Relaxed structures from a DFT study of NH3 adsorbed on Mo(110) precovered with 2.7 N(CH3)2 per nm²

They can include metastable forms and reference structures, such as a clean host or a free molecule. Learned potentials proposed many of the starting structures, and made any amorphous part.

A slab (C6H21Mo64N4), relaxed in rev-vdW-DF2 with the first 32 atoms held:
95
Lattice="10.9074 0 0 -3.6358 10.2836 0 0 0 22.5" pbc="T T F"
Mo 0 0 6
Mo 2.727 0 6
Mo 5.454 0 6
Mo 8.181 0 6
Mo -0.909 2.571 6
Mo 1.818 2.571 6
Mo 4.545 2.571 6
Mo 7.272 2.571 6
Mo -1.818 5.142 6
Mo 0.909 5.142 6
Mo 3.636 5.142 6
Mo 6.363 5.142 6
Mo -2.727 7.713 6
Mo 0 7.713 6
Mo 2.727 7.713 6
Mo 5.454 7.713 6
Mo 0.909 1.285 8.226
Mo 3.636 1.285 8.226
Mo 6.363 1.285 8.226
Mo 9.089 1.285 8.226
Mo 0 3.856 8.226
Mo 2.727 3.856 8.226
Mo 5.454 3.856 8.226
Mo 8.181 3.856 8.226
Mo -0.909 6.427 8.226
Mo 1.818 6.427 8.226
Mo 4.545 6.427 8.226
Mo 7.272 6.427 8.226
Mo -1.818 8.998 8.226
Mo 0.909 8.998 8.226
Mo 3.636 8.998 8.226
Mo 6.363 8.998 8.226
Mo 5.463 -0.001 10.445
Mo 5.459 7.711 10.443
Mo 1.797 2.588 10.458
Mo 4.531 2.575 10.451
Mo 7.28 2.576 10.487
Mo 9.984 2.59 10.451
Mo -1.8 5.125 10.473
Mo 0.91 5.144 10.45
Mo 3.648 5.134 10.462
Mo 6.374 5.128 10.481
Mo -0.011 7.729 10.48
Mo 2.714 7.718 10.46
Mo 8.159 7.719 10.459
Mo -0.903 10.274 10.464
Mo 4.564 10.276 10.465
Mo 7.266 10.278 10.476
Mo 6.342 1.249 12.547
Mo 0.926 1.322 12.53
Mo -0.888 6.389 12.549
Mo 3.645 1.333 12.556
Mo 2.773 3.897 12.583
Mo 1.833 6.413 12.591
Mo 4.55 6.428 12.587
Mo 7.239 6.499 12.572
Mo 3.584 8.967 12.564
Mo 9.044 1.222 12.7
Mo 8.192 3.747 12.701
Mo -0.051 3.869 12.733
Mo 5.472 3.927 12.707
Mo 0.88 8.935 12.693
Mo 6.437 9.024 12.697
Mo -1.792 9.072 12.696
N 6.833 3.863 14.454
N -0.447 9.028 14.465
N 5.865 10.218 14.469
H 3.865 9.44 14.747
H 0.541 0.725 14.848
H 3.35 0.872 14.783
H 6.647 1.751 14.797
H 7.054 5.992 14.772
H -0.715 6.927 14.804
N 0.199 3.791 15.023
H 1.044 3.264 15.27
C 6.915 5.041 15.331
C 4.785 9.693 15.319
C -0.281 10.196 15.344
C 10.582 0.302 15.392
C 6.715 2.708 15.354
H 0.305 4.743 15.387
C -0.522 7.866 15.363
H -0.612 3.346 15.464
H 5.987 5.17 15.922
H 0.424 7.722 15.923
H 5.109 8.782 15.856
H 0.672 10.137 15.904
H 7.603 2.62 16.017
H 5.811 2.792 15.989
H 7.772 4.951 16.03
H 7.318 9.703 15.952
H 8.1 0.162 16.068
H 10.229 1.049 16.135
H -1.352 7.986 16.089
H -1.111 10.269 16.077

A slab (C6H21Mo64N4), relaxed in rev-vdW-DF2 with the first 32 atoms held:
95
Lattice="10.9074 0 0 -3.6358 10.2836 0 0 0 22.5" pbc="T T F"
Mo 0 0 6
Mo 2.727 0 6
Mo 5.454 0 6
Mo 8.181 0 6
Mo -0.909 2.571 6
Mo 1.818 2.571 6
Mo 4.545 2.571 6
Mo 7.272 2.571 6
Mo -1.818 5.142 6
Mo 0.909 5.142 6
Mo 3.636 5.142 6
Mo 6.363 5.142 6
Mo -2.727 7.713 6
Mo 0 7.713 6
Mo 2.727 7.713 6
Mo 5.454 7.713 6
Mo 0.909 1.285 8.226
Mo 3.636 1.285 8.226
Mo 6.363 1.285 8.226
Mo 9.089 1.285 8.226
Mo 0 3.856 8.226
Mo 2.727 3.856 8.226
Mo 5.454 3.856 8.226
Mo 8.181 3.856 8.226
Mo -0.909 6.427 8.226
Mo 1.818 6.427 8.226
Mo 4.545 6.427 8.226
Mo 7.272 6.427 8.226
Mo -1.818 8.998 8.226
Mo 0.909 8.998 8.226
Mo 3.636 8.998 8.226
Mo 6.363 8.998 8.226
Mo 4.545 2.566 10.445
Mo 0.917 5.142 10.442
Mo -2.727 7.718 10.449
Mo 1.804 2.582 10.459
Mo 7.248 2.576 10.462
Mo 9.988 2.58 10.475
Mo -1.81 5.124 10.47
Mo 3.653 5.135 10.465
Mo 6.358 5.14 10.48
Mo -0.024 7.726 10.465
Mo 2.733 7.72 10.485
Mo 5.439 7.731 10.454
Mo -3.618 10.271 10.459
Mo -0.898 10.274 10.461
Mo 1.828 10.269 10.484
Mo 4.551 10.28 10.461
Mo 1.802 6.384 12.545
Mo -0.906 6.457 12.541
Mo 9.094 1.236 12.562
Mo 0.913 1.274 12.571
Mo 3.645 1.306 12.583
Mo 6.334 1.357 12.573
Mo 2.669 3.83 12.564
Mo 7.276 6.464 12.551
Mo 6.318 8.986 12.584
Mo -0.027 3.787 12.697
Mo 5.529 3.892 12.702
Mo 8.21 3.911 12.697
Mo 4.497 6.384 12.707
Mo 3.641 8.905 12.712
Mo -1.78 9.018 12.726
Mo 0.928 9.083 12.693
N -1.35 3.864 14.467
N 4.985 5.114 14.464
N 2.28 9.028 14.458
H 6.099 0.877 14.773
H 9.387 1.744 14.808
H 3.013 4.3 14.789
H -1.225 5.985 14.774
H 6.932 5.953 14.794
H 2.091 6.918 14.809
N -1.852 9.11 15.03
C 3.925 4.602 15.347
C -1.207 5.033 15.347
H -1.668 10.072 15.334
C 2.391 10.204 15.334
C 9.492 2.699 15.363
C 6.066 5.549 15.359
C 2.203 7.873 15.361
H -1.138 8.497 15.44
H -2.774 8.823 15.373
H 4.278 3.721 15.915
H -0.254 4.99 15.909
H 5.132 0.026 15.983
H -0.49 2.603 15.966
H 6.451 4.703 15.963
H 5.713 6.345 16.045
H 3.121 7.78 15.977
H 1.335 7.963 16.048
H 3.289 10.131 15.979
H 8.627 2.781 16.05
H 8.868 5.095 16.077
H 3.597 5.376 16.07

A slab (C6H21Mo64N4), relaxed in rev-vdW-DF2 with the first 32 atoms held:
95
Lattice="10.9074 0 0 -3.6358 10.2836 0 0 0 22.5" pbc="T T F"
Mo 0 0 6
Mo 2.727 0 6
Mo 5.454 0 6
Mo 8.181 0 6
Mo -0.909 2.571 6
Mo 1.818 2.571 6
Mo 4.545 2.571 6
Mo 7.272 2.571 6
Mo -1.818 5.142 6
Mo 0.909 5.142 6
Mo 3.636 5.142 6
Mo 6.363 5.142 6
Mo -2.727 7.713 6
Mo 0 7.713 6
Mo 2.727 7.713 6
Mo 5.454 7.713 6
Mo 0.909 1.285 8.226
Mo 3.636 1.285 8.226
Mo 6.363 1.285 8.226
Mo 9.089 1.285 8.226
Mo 0 3.856 8.226
Mo 2.727 3.856 8.226
Mo 5.454 3.856 8.226
Mo 8.181 3.856 8.226
Mo -0.909 6.427 8.226
Mo 1.818 6.427 8.226
Mo 4.545 6.427 8.226
Mo 7.272 6.427 8.226
Mo -1.818 8.998 8.226
Mo 0.909 8.998 8.226
Mo 3.636 8.998 8.226
Mo 6.363 8.998 8.226
Mo 8.187 0.001 10.443
Mo 4.552 2.57 10.447
Mo 0.904 5.147 10.449
Mo 3.627 5.147 10.447
Mo -0.004 7.716 10.449
Mo 2.731 0.003 10.49
Mo 5.438 0.013 10.461
Mo 10.886 0.005 10.461
Mo 1.826 2.555 10.466
Mo 7.288 2.562 10.466
Mo 9.991 2.568 10.478
Mo 6.371 5.149 10.488
Mo -1.828 5.167 10.455
Mo -2.725 7.708 10.466
Mo 2.721 7.713 10.468
Mo 5.463 7.697 10.478
Mo 5.433 3.826 12.548
Mo 0.014 3.906 12.548
Mo 6.321 1.268 12.565
Mo 2.739 3.896 12.556
Mo -0.956 6.413 12.61
Mo 1.849 6.423 12.573
Mo -1.815 8.934 12.556
Mo 3.657 9.004 12.555
Mo 6.337 9.066 12.577
Mo 3.613 1.222 12.693
Mo 9.168 1.319 12.703
Mo 0.933 1.363 12.692
Mo 8.14 3.809 12.709
Mo 7.274 6.33 12.712
Mo 4.553 6.505 12.716
Mo 0.901 8.977 12.717
N 2.272 1.352 14.466
N 8.581 2.516 14.465
N 5.916 6.443 14.459
H 6.583 1.722 14.726
H 2.444 3.493 14.751
H 5.719 4.331 14.798
H 6.119 8.572 14.778
H -0.403 3.366 14.861
H -1.562 9.536 14.853
N 1.201 8.716 14.987
H 2.054 8.163 15.136
C 7.499 1.988 15.306
C 2.418 2.539 15.323
C 6.03 7.616 15.338
C 2.108 0.221 15.389
C 9.638 2.936 15.399
C 5.821 5.284 15.357
H 0.415 8.211 15.409
H 1.315 9.623 15.453
H 7.828 1.085 15.855
H 3.352 2.483 15.916
H 1.167 0.316 15.966
H 10.012 2.078 15.993
H 1.566 2.64 16.024
H 7.158 2.742 16.044
H 6.731 5.186 15.984
H 4.938 5.372 16.021
H 6.923 7.532 15.988
H 5.131 7.728 15.978
H 2.944 0.171 16.119
H 9.26 3.71 16.096

A slab (C6H21Mo64N4), relaxed in rev-vdW-DF2 with the first 32 atoms held:
95
Lattice="10.9074 0 0 -3.6358 10.2836 0 0 0 22.5" pbc="T T F"
Mo 0 0 6
Mo 2.727 0 6
Mo 5.454 0 6
Mo 8.181 0 6
Mo -0.909 2.571 6
Mo 1.818 2.571 6
Mo 4.545 2.571 6
Mo 7.272 2.571 6
Mo -1.818 5.142 6
Mo 0.909 5.142 6
Mo 3.636 5.142 6
Mo 6.363 5.142 6
Mo -2.727 7.713 6
Mo 0 7.713 6
Mo 2.727 7.713 6
Mo 5.454 7.713 6
Mo 0.909 1.285 8.226
Mo 3.636 1.285 8.226
Mo 6.363 1.285 8.226
Mo 9.089 1.285 8.226
Mo 0 3.856 8.226
Mo 2.727 3.856 8.226
Mo 5.454 3.856 8.226
Mo 8.181 3.856 8.226
Mo -0.909 6.427 8.226
Mo 1.818 6.427 8.226
Mo 4.545 6.427 8.226
Mo 7.272 6.427 8.226
Mo -1.818 8.998 8.226
Mo 0.909 8.998 8.226
Mo 3.636 8.998 8.226
Mo 6.363 8.998 8.226
Mo 5.456 7.717 10.446
Mo 5.472 0 10.45
Mo 1.804 2.588 10.465
Mo 4.529 2.586 10.468
Mo 7.265 2.584 10.476
Mo 9.98 2.587 10.456
Mo -1.804 5.128 10.463
Mo 0.919 5.124 10.463
Mo 3.656 5.133 10.458
Mo 6.37 5.122 10.483
Mo -0.012 7.729 10.466
Mo 2.713 7.72 10.462
Mo 8.154 7.724 10.465
Mo -3.623 10.274 10.461
Mo -0.898 10.268 10.47
Mo 4.561 10.266 10.458
Mo 3.649 1.314 12.544
Mo -0.912 6.395 12.545
Mo 7.245 6.459 12.548
Mo 6.375 1.239 12.566
Mo 0.898 1.289 12.551
Mo 9.083 1.291 12.558
Mo 1.828 6.444 12.553
Mo 4.535 6.424 12.586
Mo 3.602 8.979 12.582
Mo 2.732 3.806 12.717
Mo 8.187 3.78 12.721
Mo -0.014 3.912 12.715
Mo 5.443 3.923 12.716
Mo 0.893 8.937 12.701
Mo 6.395 8.993 12.725
Mo -1.8 9.069 12.685
N 1.351 3.831 14.457
N 6.814 3.848 14.463
N -0.457 9.002 14.455
H 3.425 0.831 14.787
H 1.173 1.702 14.756
H 6.662 1.722 14.796
H 1.556 5.936 14.825
H 6.983 5.966 14.788
H -0.707 6.889 14.79
N 6.242 9.068 15.026
C 1.252 2.653 15.328
C -0.56 7.839 15.345
H 5.422 8.532 15.334
C -0.313 10.161 15.345
C 6.729 2.68 15.353
C 1.435 4.98 15.371
C 6.886 5.016 15.355
H 7.084 8.661 15.447
H 6.146 10.034 15.355
H 2.148 2.553 15.973
H 7.632 2.597 15.992
H 0.354 2.72 15.974
H 5.836 2.747 16.005
H 2.309 4.878 16.044
H 7.764 4.941 16.028
H 0.519 5.069 15.989
H 5.969 5.111 15.97
H 0.353 7.716 15.959
H -1.425 7.947 16.034
H 0.591 10.057 15.978
H -1.194 10.274 16.01
